Relaxed structures from a DFT study of these cases:
- (ethylcyclopentadienyl)(pyrrolyl)ruthenium adsorbed on a full inhibitor layer of (dimethylamino)trimethylsilane (bound by SiMe3(NMe2) → SiC5H14N* + ½ H2; 1.9 per nm²) on bare Ru(0001)
- the reaction Ru(EtCp)(NC4H4) → Ru(EtCp)* + NC4H4* (Ru(EtCp)(NC4H4) = (ethylcyclopentadienyl)(pyrrolyl)ruthenium) at a full inhibitor layer of (dimethylamino)trimethylsilane (bound by SiMe3(NMe2) → SiC5H14N* + ½ H2; 1.9 per nm²) on bare Ru(0001)
- the reaction Ru(EtCp)(NC4H4) → C11H12NRu* + H* (by C-H scission; Ru(EtCp)(NC4H4) = (ethylcyclopentadienyl)(pyrrolyl)ruthenium) at a full inhibitor layer of (dimethylamino)trimethylsilane (bound by SiMe3(NMe2) → SiC5H14N* + ½ H2; 1.9 per nm²) on bare Ru(0001)
- the reaction [C5H14NSi]* + Ru(EtCp)(NC4H4) → EtCp* + [C5H14NSi]Ru(NC4H4)* (Ru(EtCp)(NC4H4) = (ethylcyclopentadienyl)(pyrrolyl)ruthenium) at a full inhibitor layer of (dimethylamino)trimethylsilane (bound by SiMe3(NMe2) → SiC5H14N* + ½ H2; 1.9 per nm²) on bare Ru(0001)
- (ethylcyclopentadienyl)(pyrrolyl)ruthenium adsorbed on a full inhibitor layer of (dimethylamino)trimethylsilane (bound by SiMe3(NMe2) → SiC5H14N* + ½ H2; 1.9 per nm²), less one molecule per cell, on bare Ru(0001)
- the reaction Ru(EtCp)(NC4H4) → Ru(EtCp)* + NC4H4* (Ru(EtCp)(NC4H4) = (ethylcyclopentadienyl)(pyrrolyl)ruthenium) at a full inhibitor layer of (dimethylamino)trimethylsilane (bound by SiMe3(NMe2) → SiC5H14N* + ½ H2; 1.9 per nm²), less one molecule per cell, on bare Ru(0001)

They can include metastable forms and reference structures, such as a clean host or a free molecule. Learned potentials proposed many of the starting structures, and made any amorphous part.

A slab (C26H55N4Ru101Si3), relaxed in r2SCAN+rVV10 with the first 50 atoms held:
189
Lattice="13.485 0 0 -6.7425 11.6784 0 0 0 30" pbc="T T F"
Ru 0 1.557 6
Ru 2.697 1.557 6
Ru 5.394 1.557 6
Ru 8.091 1.557 6
Ru 10.788 1.557 6
Ru -1.349 3.893 6
Ru 1.348 3.893 6
Ru 4.045 3.893 6
Ru 6.742 3.893 6
Ru 9.439 3.893 6
Ru -2.697 6.229 6
Ru 0 6.229 6
Ru 2.697 6.229 6
Ru 5.394 6.229 6
Ru 8.091 6.229 6
Ru -4.046 8.564 6
Ru -1.349 8.564 6
Ru 1.348 8.564 6
Ru 4.045 8.564 6
Ru 6.742 8.564 6
Ru -5.394 10.9 6
Ru -2.697 10.9 6
Ru 0 10.9 6
Ru 2.697 10.9 6
Ru 5.394 10.9 6
Ru 1.348 0.779 8.126
Ru 4.045 0.779 8.126
Ru 6.742 0.779 8.126
Ru 9.439 0.779 8.126
Ru 12.136 0.779 8.126
Ru 0 3.114 8.126
Ru 2.697 3.114 8.126
Ru 5.394 3.114 8.126
Ru 8.091 3.114 8.126
Ru 10.788 3.114 8.126
Ru -1.349 5.45 8.126
Ru 1.348 5.45 8.126
Ru 4.045 5.45 8.126
Ru 6.742 5.45 8.126
Ru 9.439 5.45 8.126
Ru -2.697 7.786 8.126
Ru 0 7.786 8.126
Ru 2.697 7.786 8.126
Ru 5.394 7.786 8.126
Ru 8.091 7.786 8.126
Ru -4.046 10.121 8.126
Ru -1.349 10.121 8.126
Ru 1.348 10.121 8.126
Ru 4.045 10.121 8.126
Ru 6.742 10.121 8.126
Ru 0.002 1.57 10.242
Ru 2.691 1.566 10.246
Ru 5.398 1.568 10.234
Ru 10.776 1.562 10.243
Ru 4.034 3.87 10.241
Ru -2.693 6.218 10.242
Ru 2.678 6.233 10.214
Ru 5.419 6.243 10.248
Ru 8.09 6.244 10.237
Ru -1.34 8.561 10.228
Ru 4.049 8.567 10.242
Ru 6.743 8.569 10.25
Ru 5.399 10.917 10.243
Ru 8.09 1.557 10.264
Ru -1.337 3.889 10.259
Ru 1.351 3.876 10.277
Ru 6.745 3.888 10.253
Ru 9.428 3.892 10.277
Ru -0.003 6.226 10.257
Ru -4.053 8.571 10.251
Ru 1.343 8.57 10.253
Ru -5.387 10.9 10.258
Ru -2.686 10.884 10.262
Ru 0.008 10.882 10.255
Ru 2.696 10.903 10.256
Ru 4.079 5.473 12.219
Ru 6.731 0.746 12.302
Ru 12.157 0.733 12.314
Ru 1.379 0.808 12.288
Ru 4.043 0.785 12.289
Ru 9.445 0.774 12.283
Ru 10.792 3.101 12.293
Ru 5.375 3.177 12.312
Ru -1.307 5.47 12.273
Ru 1.324 5.486 12.273
Ru 6.68 5.454 12.342
Ru 9.414 5.48 12.291
Ru -2.697 7.759 12.289
Ru -0.006 7.768 12.289
Ru 2.711 7.782 12.261
Ru 5.406 7.782 12.312
Ru -4.047 10.143 12.322
Ru 4.076 10.095 12.267
Ru 6.728 10.146 12.308
Ru -1.322 10.161 12.319
Ru -0.033 3.104 12.405
Ru 8.102 3.136 12.378
Ru 8.137 7.771 12.358
Ru 1.413 10.091 12.389
Ru 2.742 3.184 12.541
H 2.681 1.585 13.395
H 7.151 2.603 14.068
C 9.337 7.08 14.052
H 6.382 0.411 14.242
H 2.367 6.064 14.247
H -3.032 7.335 14.182
C -1.02 11.159 14.17
C 5.875 11.557 14.228
H 10.863 2.817 14.289
H 9.275 5.985 14.33
H 6.769 10.878 14.301
C 3.294 4.005 14.411
H -1.96 4.528 14.421
Ru 5.223 5.05 14.471
H -3.138 9.661 14.541
H -4.735 10.458 14.56
H -1.96 11.492 14.621
H 3.144 11.514 14.599
N -0.529 2.991 14.705
C 7.771 3.331 14.661
H -0.461 7.577 14.653
N 1.597 10.073 14.693
H 5.05 10.991 14.682
C -1.898 3.498 14.805
C 3.059 5.395 14.761
H 3.441 9.043 14.849
H 8.278 0.484 14.94
H 2 8.012 14.869
N 7.105 4.47 15.125
H 0.213 4.919 15.093
C -4.05 9.819 15.14
C 2.207 11.331 15.142
H 4.003 1.453 15.155
H 6.406 8.906 15.211
C 2.411 8.962 15.215
Si -0.099 10.011 15.303
Si -0.445 1.287 15.38
H 2.055 1.17 15.46
H 5.622 1.977 15.544
C 4.133 3.509 15.52
H 1.332 3.611 15.496
C 0.293 3.913 15.518
Si 8.748 8.115 15.514
C -0.609 8.238 15.519
H 9.298 2.044 15.608
H 6.434 7.213 15.636
C 8.658 2.903 15.669
C 4.571 2.114 15.811
H 11.221 3.521 15.839
H -1.673 8.21 15.767
C 6.907 8.178 15.852
C 3.724 5.746 15.976
H -3.748 10.399 16.017
C 1.227 1.084 16.161
H 2.423 11.307 16.219
C 7.621 4.763 16.335
H -2.904 5.909 16.252
H 2.425 8.969 16.316
H 3.743 6.723 16.437
H -0.064 7.811 16.368
C 4.353 4.58 16.453
H 1.264 0.09 16.614
H 10.801 1.243 16.585
H -0.067 3.942 16.558
C 8.577 3.811 16.713
C 11.858 1.224 16.842
H 7.283 5.625 16.891
H 6.713 8.433 16.9
H 1.366 1.816 16.958
N -3.923 7.595 16.964
H 6.826 0.071 17.131
C -0.081 10.672 17.066
C -3.032 6.482 17.17
C 4.38 1.729 17.279
H 4.964 4.509 17.341
H 12.048 0.284 17.37
H 4.42 0.647 17.402
H 12.045 2.037 17.549
H -2.039 6.817 17.505
H -1.045 10.452 17.535
H 9.141 3.799 17.634
H 3.42 2.076 17.66
H 0.683 10.172 17.67
H 5.165 2.16 17.903
H 10.067 5.799 17.939
H -4.763 9.228 17.991
C -4.095 8.381 18.166
H -3.136 8.786 18.525
H 8.961 7.785 18.986

A slab (C15H42N3Ru100Si3), relaxed in r2SCAN+rVV10 with the first 50 atoms held:
163
Lattice="13.485 0 0 -6.7425 11.6784 0 0 0 25" pbc="T T F"
Ru 0 1.557 6
Ru 2.697 1.557 6
Ru 5.394 1.557 6
Ru 8.091 1.557 6
Ru 10.788 1.557 6
Ru -1.349 3.893 6
Ru 1.348 3.893 6
Ru 4.045 3.893 6
Ru 6.742 3.893 6
Ru 9.439 3.893 6
Ru -2.697 6.229 6
Ru 0 6.229 6
Ru 2.697 6.229 6
Ru 5.394 6.229 6
Ru 8.091 6.229 6
Ru -4.046 8.564 6
Ru -1.349 8.564 6
Ru 1.348 8.564 6
Ru 4.045 8.564 6
Ru 6.742 8.564 6
Ru -5.394 10.9 6
Ru -2.697 10.9 6
Ru 0 10.9 6
Ru 2.697 10.9 6
Ru 5.394 10.9 6
Ru 1.348 0.779 8.126
Ru 4.045 0.779 8.126
Ru 6.742 0.779 8.126
Ru 9.439 0.779 8.126
Ru 12.136 0.779 8.126
Ru 0 3.114 8.126
Ru 2.697 3.114 8.126
Ru 5.394 3.114 8.126
Ru 8.091 3.114 8.126
Ru 10.788 3.114 8.126
Ru -1.349 5.45 8.126
Ru 1.348 5.45 8.126
Ru 4.045 5.45 8.126
Ru 6.742 5.45 8.126
Ru 9.439 5.45 8.126
Ru -2.697 7.786 8.126
Ru 0 7.786 8.126
Ru 2.697 7.786 8.126
Ru 5.394 7.786 8.126
Ru 8.091 7.786 8.126
Ru -4.046 10.121 8.126
Ru -1.349 10.121 8.126
Ru 1.348 10.121 8.126
Ru 4.045 10.121 8.126
Ru 6.742 10.121 8.126
Ru 5.397 1.566 10.242
Ru 10.787 1.565 10.246
Ru -2.689 6.218 10.241
Ru 5.398 6.237 10.248
Ru 8.083 6.236 10.246
Ru -4.054 8.57 10.246
Ru -1.338 8.559 10.235
Ru 6.738 8.567 10.244
Ru -5.387 10.893 10.249
Ru -0.006 1.563 10.255
Ru 2.699 1.567 10.258
Ru 8.092 1.561 10.251
Ru -1.341 3.892 10.252
Ru 1.35 3.889 10.261
Ru 4.046 3.891 10.254
Ru 6.745 3.892 10.251
Ru 9.437 3.887 10.254
Ru 0.001 6.228 10.255
Ru 2.697 6.228 10.256
Ru 1.344 8.569 10.266
Ru 4.046 8.562 10.251
Ru -2.69 10.88 10.257
Ru 0.006 10.885 10.255
Ru 2.692 10.896 10.252
Ru 5.392 10.915 10.256
Ru 12.169 0.738 12.334
Ru 1.404 0.785 12.27
Ru 4.041 0.763 12.307
Ru 6.728 0.795 12.301
Ru 9.45 0.801 12.287
Ru 2.726 3.132 12.299
Ru 8.091 3.114 12.307
Ru 10.767 3.1 12.292
Ru 5.391 3.151 12.304
Ru 6.708 5.419 12.297
Ru -1.307 5.462 12.284
Ru 1.356 5.469 12.299
Ru 4.054 5.453 12.303
Ru 9.429 5.458 12.305
Ru -2.706 7.781 12.305
Ru 0.001 7.767 12.299
Ru 2.709 7.759 12.3
Ru 5.385 7.78 12.298
Ru 8.138 7.757 12.346
Ru -4.058 10.144 12.299
Ru 4.054 10.087 12.278
Ru 6.73 10.133 12.325
Ru -1.341 10.167 12.337
Ru -0.002 3.111 12.401
Ru 1.39 10.113 12.412
C 9.301 7.013 14.004
C -1.167 11.432 14.076
H 6.292 0.652 14.191
H 9.473 5.882 14.181
H -3.16 7.459 14.246
C 6.078 11.663 14.245
H 6.865 10.853 14.3
H 4.644 0.152 14.532
H 11.145 2.929 14.653
N -0.211 3.067 14.687
H -1.683 4.592 14.666
N 1.444 10.262 14.724
H 3.138 11.523 14.681
H -0.596 7.83 14.799
H 5.21 11.235 14.764
H 8.346 0.707 14.854
H 2.501 1.449 14.857
H 0.579 5.006 14.943
H 1.788 3.719 15.018
H 6.038 7.85 14.99
H 1.763 8.174 14.961
H 3.227 9.159 14.972
C -1.546 3.576 15.061
H -4.784 9.773 15.123
H 6.31 6.119 15.168
C 2.149 11.489 15.156
Si 0.029 1.358 15.311
C 0.773 3.989 15.304
C 2.185 9.119 15.305
Si -0.286 10.292 15.276
C 6.563 7.098 15.59
Si 8.405 7.41 15.624
C -0.831 8.54 15.6
C 1.85 1.185 15.696
H 8.77 4.632 15.712
H -1.913 8.504 15.742
H 2.061 0.148 15.965
C -4.735 9.194 16.053
H -1.667 3.619 16.151
H 2.285 11.502 16.245
H 0.682 3.984 16.401
H 2.166 9.155 16.404
H 2.116 1.817 16.547
H -0.366 8.186 16.527
H -3.747 9.353 16.49
H 6.169 7.134 16.613
H -5.483 9.598 16.741
H 11.514 1.264 16.822
C 8.874 4.96 16.751
N 9.136 6.387 16.833
H 6.634 0.511 16.921
C 12.599 1.258 16.95
C -0.352 11.126 16.962
H 9.701 4.393 17.197
H 7.952 4.671 17.281
H -1.374 11.041 17.344
H 12.866 0.31 17.425
H -0.62 2.059 17.645
H 0.306 10.649 17.694
C 9.27 6.821 18.208
H -3.995 7.888 18.257
H -3.39 6.287 18.696
H 8.362 6.632 18.805

A slab (C21H41N3Ru101Si2), relaxed in r2SCAN+rVV10 with the first 50 atoms held:
168
Lattice="13.485 0 0 -6.7425 11.6784 0 0 0 25" pbc="T T F"
Ru 0 1.557 6
Ru 2.697 1.557 6
Ru 5.394 1.557 6
Ru 8.091 1.557 6
Ru 10.788 1.557 6
Ru -1.349 3.893 6
Ru 1.348 3.893 6
Ru 4.045 3.893 6
Ru 6.742 3.893 6
Ru 9.439 3.893 6
Ru -2.697 6.229 6
Ru 0 6.229 6
Ru 2.697 6.229 6
Ru 5.394 6.229 6
Ru 8.091 6.229 6
Ru -4.046 8.564 6
Ru -1.349 8.564 6
Ru 1.348 8.564 6
Ru 4.045 8.564 6
Ru 6.742 8.564 6
Ru -5.394 10.9 6
Ru -2.697 10.9 6
Ru 0 10.9 6
Ru 2.697 10.9 6
Ru 5.394 10.9 6
Ru 1.348 0.779 8.126
Ru 4.045 0.779 8.126
Ru 6.742 0.779 8.126
Ru 9.439 0.779 8.126
Ru 12.136 0.779 8.126
Ru 0 3.114 8.126
Ru 2.697 3.114 8.126
Ru 5.394 3.114 8.126
Ru 8.091 3.114 8.126
Ru 10.788 3.114 8.126
Ru -1.349 5.45 8.126
Ru 1.348 5.45 8.126
Ru 4.045 5.45 8.126
Ru 6.742 5.45 8.126
Ru 9.439 5.45 8.126
Ru -2.697 7.786 8.126
Ru 0 7.786 8.126
Ru 2.697 7.786 8.126
Ru 5.394 7.786 8.126
Ru 8.091 7.786 8.126
Ru -4.046 10.121 8.126
Ru -1.349 10.121 8.126
Ru 1.348 10.121 8.126
Ru 4.045 10.121 8.126
Ru 6.742 10.121 8.126
Ru -0.001 1.565 10.238
Ru 2.705 1.568 10.235
Ru 5.396 1.566 10.244
Ru 8.086 1.569 10.245
Ru 10.782 1.559 10.243
Ru 9.444 3.895 10.25
Ru 2.682 6.233 10.235
Ru 5.401 6.221 10.245
Ru 8.097 6.239 10.206
Ru -1.345 8.561 10.238
Ru 4.04 8.563 10.244
Ru -5.399 10.906 10.248
Ru -1.334 3.89 10.268
Ru 1.341 3.886 10.257
Ru 4.049 3.9 10.274
Ru 6.746 3.9 10.254
Ru -2.692 6.227 10.257
Ru -0.002 6.218 10.251
Ru -4.047 8.569 10.254
Ru 1.345 8.571 10.258
Ru 6.737 8.563 10.272
Ru -2.69 10.892 10.255
Ru 0.004 10.888 10.262
Ru 2.692 10.889 10.259
Ru 5.388 10.891 10.252
Ru 1.337 0.748 12.308
Ru 4.043 0.786 12.276
Ru 6.742 0.775 12.263
Ru 9.469 0.773 12.282
Ru 12.082 0.775 12.261
Ru 2.689 3.098 12.298
Ru 10.782 3.125 12.289
Ru 3.995 5.436 12.324
Ru -1.364 5.456 12.293
Ru 1.372 5.455 12.287
Ru 6.776 5.455 12.341
Ru 9.448 5.479 12.289
Ru -2.704 7.746 12.29
Ru -0.002 7.745 12.304
Ru 2.689 7.756 12.275
Ru 5.378 7.766 12.328
Ru 8.102 7.767 12.298
Ru -4.063 10.119 12.295
Ru -1.384 10.13 12.338
Ru 4.062 10.121 12.289
Ru 6.751 10.138 12.341
Ru 0.009 3.071 12.407
Ru 8.114 3.123 12.359
Ru 1.354 10.124 12.38
Ru 5.345 3.166 12.485
H 5.713 2.266 14.038
C -5.739 11.488 14.198
N 7.683 3.127 14.389
Ru 5.538 5.165 14.434
C -1.645 10.431 14.441
H 6.819 10.894 14.409
H 0.227 7.299 14.517
H 9.205 0.356 14.57
H 4.978 8.163 14.58
H -4.889 10.911 14.611
N -0.029 2.788 14.718
C 6.279 3.105 14.682
H 11.445 3.425 14.695
N 1.355 10.228 14.66
H -1.721 11.494 14.722
H 7.441 0.558 14.772
H 11.651 1.663 14.814
H 7.703 7.977 14.753
H 2.421 8.42 14.845
H -2.565 9.941 14.796
H 3.132 2.634 14.947
H 3.423 9.882 14.858
H 1.468 4.269 14.995
C -1.433 2.625 15.149
H -0.198 4.859 15.06
C 1.559 11.627 15.059
H 8.81 5.771 15.237
H 2.981 6.426 15.223
C 5.078 7.244 15.159
C 2.476 9.448 15.207
Si 0.968 1.347 15.273
C 0.462 4.036 15.348
Si -0.238 9.664 15.346
C -0.217 7.799 15.397
C 8.344 2.936 15.52
H 9.423 2.982 15.546
H -1.237 7.414 15.489
C 4.007 6.364 15.552
H 3.352 1.066 15.717
C 2.694 1.94 15.672
C 7.606 7.488 15.739
C 6.28 6.803 15.795
H -3.754 7.134 15.878
C 8.797 6.576 15.979
H 8.442 0.038 16.144
C 6.181 2.708 16.077
H -1.525 2.697 16.241
H 0.361 7.454 16.262
H 2.475 9.451 16.307
H 0.463 3.953 16.446
C 4.528 5.424 16.473
H 7.603 8.309 16.47
H 5.25 2.54 16.597
C 7.452 2.66 16.59
C 5.928 5.671 16.587
H 2.702 2.418 16.657
H 12.735 0.348 16.82
C 0.228 0.822 16.926
H 3.972 4.634 16.952
H 8.773 6.129 16.976
C -0.278 10.226 17.145
H 6.622 5.091 17.174
H -0.407 11.307 17.232
H 0.903 0.082 17.366
H 0.134 1.644 17.642
H 7.737 2.468 17.614
H -1.143 9.755 17.623
H 0.605 9.938 17.722

A slab (C21H41N3Ru101Si2), relaxed in r2SCAN+rVV10 with the first 50 atoms held:
168
Lattice="13.485 0 0 -6.7425 11.6784 0 0 0 25" pbc="T T F"
Ru 0 1.557 6
Ru 2.697 1.557 6
Ru 5.394 1.557 6
Ru 8.091 1.557 6
Ru 10.788 1.557 6
Ru -1.349 3.893 6
Ru 1.348 3.893 6
Ru 4.045 3.893 6
Ru 6.742 3.893 6
Ru 9.439 3.893 6
Ru -2.697 6.229 6
Ru 0 6.229 6
Ru 2.697 6.229 6
Ru 5.394 6.229 6
Ru 8.091 6.229 6
Ru -4.046 8.564 6
Ru -1.349 8.564 6
Ru 1.348 8.564 6
Ru 4.045 8.564 6
Ru 6.742 8.564 6
Ru -5.394 10.9 6
Ru -2.697 10.9 6
Ru 0 10.9 6
Ru 2.697 10.9 6
Ru 5.394 10.9 6
Ru 1.348 0.779 8.126
Ru 4.045 0.779 8.126
Ru 6.742 0.779 8.126
Ru 9.439 0.779 8.126
Ru 12.136 0.779 8.126
Ru 0 3.114 8.126
Ru 2.697 3.114 8.126
Ru 5.394 3.114 8.126
Ru 8.091 3.114 8.126
Ru 10.788 3.114 8.126
Ru -1.349 5.45 8.126
Ru 1.348 5.45 8.126
Ru 4.045 5.45 8.126
Ru 6.742 5.45 8.126
Ru 9.439 5.45 8.126
Ru -2.697 7.786 8.126
Ru 0 7.786 8.126
Ru 2.697 7.786 8.126
Ru 5.394 7.786 8.126
Ru 8.091 7.786 8.126
Ru -4.046 10.121 8.126
Ru -1.349 10.121 8.126
Ru 1.348 10.121 8.126
Ru 4.045 10.121 8.126
Ru 6.742 10.121 8.126
Ru 2.697 1.562 10.245
Ru 5.396 1.568 10.238
Ru 10.776 1.562 10.247
Ru -0.003 6.223 10.246
Ru 2.686 6.234 10.231
Ru 5.399 6.222 10.239
Ru 8.101 6.231 10.219
Ru -1.35 8.554 10.221
Ru 4.04 8.572 10.246
Ru -2.699 10.887 10.25
Ru 0.005 10.88 10.249
Ru 5.386 10.891 10.243
Ru 0.006 1.566 10.251
Ru 8.093 1.558 10.257
Ru -1.339 3.881 10.269
Ru 1.344 3.888 10.261
Ru 4.046 3.895 10.263
Ru 6.753 3.902 10.252
Ru 9.441 3.894 10.256
Ru -2.697 6.224 10.255
Ru -4.049 8.568 10.253
Ru 1.338 8.571 10.258
Ru 6.742 8.558 10.266
Ru -5.387 10.904 10.259
Ru 2.691 10.895 10.264
Ru 1.304 0.757 12.333
Ru 4.037 0.765 12.297
Ru 6.72 0.751 12.271
Ru 9.458 0.776 12.292
Ru 12.125 0.756 12.303
Ru 2.709 3.109 12.299
Ru 10.772 3.12 12.293
Ru 4.052 5.432 12.316
Ru -1.358 5.469 12.292
Ru 1.354 5.474 12.286
Ru 6.734 5.459 12.326
Ru 9.451 5.465 12.294
Ru -2.711 7.778 12.293
Ru -0.017 7.754 12.284
Ru 2.688 7.775 12.275
Ru 5.381 7.764 12.315
Ru 8.111 7.783 12.299
Ru -4.043 10.085 12.303
Ru 4.037 10.104 12.289
Ru 6.76 10.121 12.321
Ru -1.362 10.155 12.326
Ru 0.022 3.141 12.409
Ru 8.091 3.106 12.381
Ru 5.355 3.214 12.351
Ru 1.372 10.087 12.407
C 0.065 0.212 14.033
C -1.181 11.438 14.046
H 6.385 0.547 14.182
H 12.422 0.462 14.17
H 5.699 2.523 14.447
H 4.666 0.248 14.482
N 7.781 3.058 14.453
Ru 5.397 4.935 14.525
H 4.993 7.953 14.469
H 6.871 10.858 14.459
H -1.013 7.784 14.73
H 7.678 7.796 14.747
N 1.289 10.067 14.739
N 0.124 3.089 14.754
H 8.445 0.47 14.888
H 11.574 2.579 14.911
H 2.031 4.017 14.926
H -1.591 4.32 14.858
H 0.645 5.123 14.918
H 1.355 7.959 14.919
H 3.124 11.095 14.873
H 3.137 1.95 14.97
C 6.487 3.044 15.026
H 2.927 8.774 14.958
H 8.754 5.579 15.142
C 5.067 7.044 15.078
H 2.937 6.327 15.182
C 2.098 11.197 15.245
Si 0.692 1.443 15.29
H 9.71 2.996 15.261
C -1.235 3.365 15.259
C 1.007 4.151 15.28
C 1.887 8.837 15.289
Si -0.45 10.207 15.252
C 8.651 2.938 15.453
C 3.959 6.232 15.513
C -1.242 8.535 15.494
H -2.328 8.679 15.457
C 2.508 1.456 15.715
C 7.583 7.287 15.722
H 2.836 0.414 15.79
C 6.244 6.632 15.783
C 8.755 6.343 15.926
H -3.783 6.881 15.866
H 2.117 11.213 16.343
C 6.643 2.769 16.419
H -1.257 3.406 16.357
H 0.996 4.164 16.381
H 1.874 8.843 16.39
C 4.449 5.345 16.516
H -0.982 8.134 16.479
H 7.606 8.091 16.472
H 2.665 1.929 16.69
C 7.995 2.741 16.688
C 5.841 5.593 16.663
H 12.243 0.912 16.816
C -0.163 1.042 16.919
H 8.708 5.836 16.893
H 6.645 0.288 17.013
C -0.486 10.949 16.977
H 5.827 2.639 17.114
H 3.869 4.61 17.054
H 0.247 0.098 17.291
H 6.51 5.051 17.31
H -1.526 10.975 17.319
H 8.477 2.6 17.645
H 0.017 1.797 17.69
H 0.072 10.336 17.692

A slab (C10H28N2Ru100Si2), relaxed in r2SCAN+rVV10 with the first 50 atoms held:
142
Lattice="13.485 0 0 -6.7425 11.6784 0 0 0 25" pbc="T T F"
Ru 0 1.557 6
Ru 2.697 1.557 6
Ru 5.394 1.557 6
Ru 8.091 1.557 6
Ru 10.788 1.557 6
Ru -1.349 3.893 6
Ru 1.348 3.893 6
Ru 4.045 3.893 6
Ru 6.742 3.893 6
Ru 9.439 3.893 6
Ru -2.697 6.229 6
Ru 0 6.229 6
Ru 2.697 6.229 6
Ru 5.394 6.229 6
Ru 8.091 6.229 6
Ru -4.046 8.564 6
Ru -1.349 8.564 6
Ru 1.348 8.564 6
Ru 4.045 8.564 6
Ru 6.742 8.564 6
Ru -5.394 10.9 6
Ru -2.697 10.9 6
Ru 0 10.9 6
Ru 2.697 10.9 6
Ru 5.394 10.9 6
Ru 1.348 0.779 8.126
Ru 4.045 0.779 8.126
Ru 6.742 0.779 8.126
Ru 9.439 0.779 8.126
Ru 12.136 0.779 8.126
Ru 0 3.114 8.126
Ru 2.697 3.114 8.126
Ru 5.394 3.114 8.126
Ru 8.091 3.114 8.126
Ru 10.788 3.114 8.126
Ru -1.349 5.45 8.126
Ru 1.348 5.45 8.126
Ru 4.045 5.45 8.126
Ru 6.742 5.45 8.126
Ru 9.439 5.45 8.126
Ru -2.697 7.786 8.126
Ru 0 7.786 8.126
Ru 2.697 7.786 8.126
Ru 5.394 7.786 8.126
Ru 8.091 7.786 8.126
Ru -4.046 10.121 8.126
Ru -1.349 10.121 8.126
Ru 1.348 10.121 8.126
Ru 4.045 10.121 8.126
Ru 6.742 10.121 8.126
Ru 2.695 1.565 10.241
Ru 5.395 1.568 10.246
Ru 8.094 1.56 10.247
Ru 6.741 3.893 10.247
Ru -0.002 6.227 10.249
Ru -1.346 8.559 10.226
Ru 4.046 8.566 10.248
Ru -2.697 10.888 10.25
Ru 0.008 10.888 10.249
Ru 5.386 10.891 10.245
Ru 0.005 1.569 10.252
Ru 10.776 1.562 10.252
Ru -1.341 3.888 10.259
Ru 1.348 3.887 10.262
Ru 4.045 3.893 10.256
Ru 9.437 3.897 10.261
Ru -2.699 6.226 10.252
Ru 2.696 6.228 10.257
Ru 5.394 6.23 10.251
Ru 8.091 6.23 10.251
Ru -4.049 8.565 10.251
Ru 1.341 8.571 10.261
Ru 6.741 8.558 10.259
Ru -5.385 10.908 10.256
Ru 2.688 10.895 10.256
Ru 12.125 0.749 12.293
Ru 1.299 0.76 12.335
Ru 4.039 0.768 12.3
Ru 6.718 0.796 12.299
Ru 9.442 0.803 12.294
Ru 2.723 3.12 12.295
Ru 8.097 3.126 12.304
Ru 10.749 3.125 12.297
Ru 5.383 3.153 12.303
Ru 6.742 5.442 12.305
Ru -1.361 5.48 12.291
Ru 1.355 5.47 12.295
Ru 4.047 5.45 12.305
Ru 9.44 5.456 12.304
Ru -2.706 7.786 12.298
Ru -0.019 7.762 12.291
Ru 2.711 7.766 12.294
Ru 5.387 7.777 12.307
Ru 8.098 7.781 12.305
Ru -4.043 10.08 12.301
Ru 4.044 10.092 12.286
Ru 6.759 10.112 12.32
Ru -1.355 10.166 12.33
Ru 0.012 3.145 12.407
Ru 1.377 10.097 12.413
C 0.046 0.226 14.032
C -1.178 11.501 14.033
H 12.394 0.453 14.153
H 6.335 0.678 14.177
H 4.648 0.269 14.474
H 6.862 10.879 14.469
N 0.017 3.11 14.726
N 1.333 10.118 14.73
H 11.434 2.61 14.849
H -1.697 4.344 14.82
H -0.989 7.898 14.813
H 3.194 11.104 14.837
H 8.54 0.515 14.868
H 3.057 2.004 14.943
H 1.903 4.073 14.939
H 0.502 5.156 14.909
H 1.361 8.001 14.932
H 2.949 8.778 14.968
C -1.359 3.378 15.209
C 2.177 11.23 15.224
Si 0.619 1.483 15.29
C 0.872 4.189 15.273
C 1.907 8.873 15.293
Si -0.402 10.314 15.258
C -1.202 8.66 15.57
H -2.289 8.792 15.568
C 2.434 1.531 15.706
H 2.768 0.492 15.804
H -1.395 3.41 16.305
H 2.215 11.24 16.321
H 0.84 4.197 16.373
H 1.885 8.893 16.392
H -0.907 8.276 16.553
H 2.6 2.03 16.665
H 12.165 0.941 16.799
H 6.693 0.53 16.879
C -0.243 1.082 16.912
C -0.405 11.178 16.928
H 0.173 0.145 17.294
H -1.436 11.203 17.292
H -0.078 1.845 17.677
H 0.186 10.644 17.677
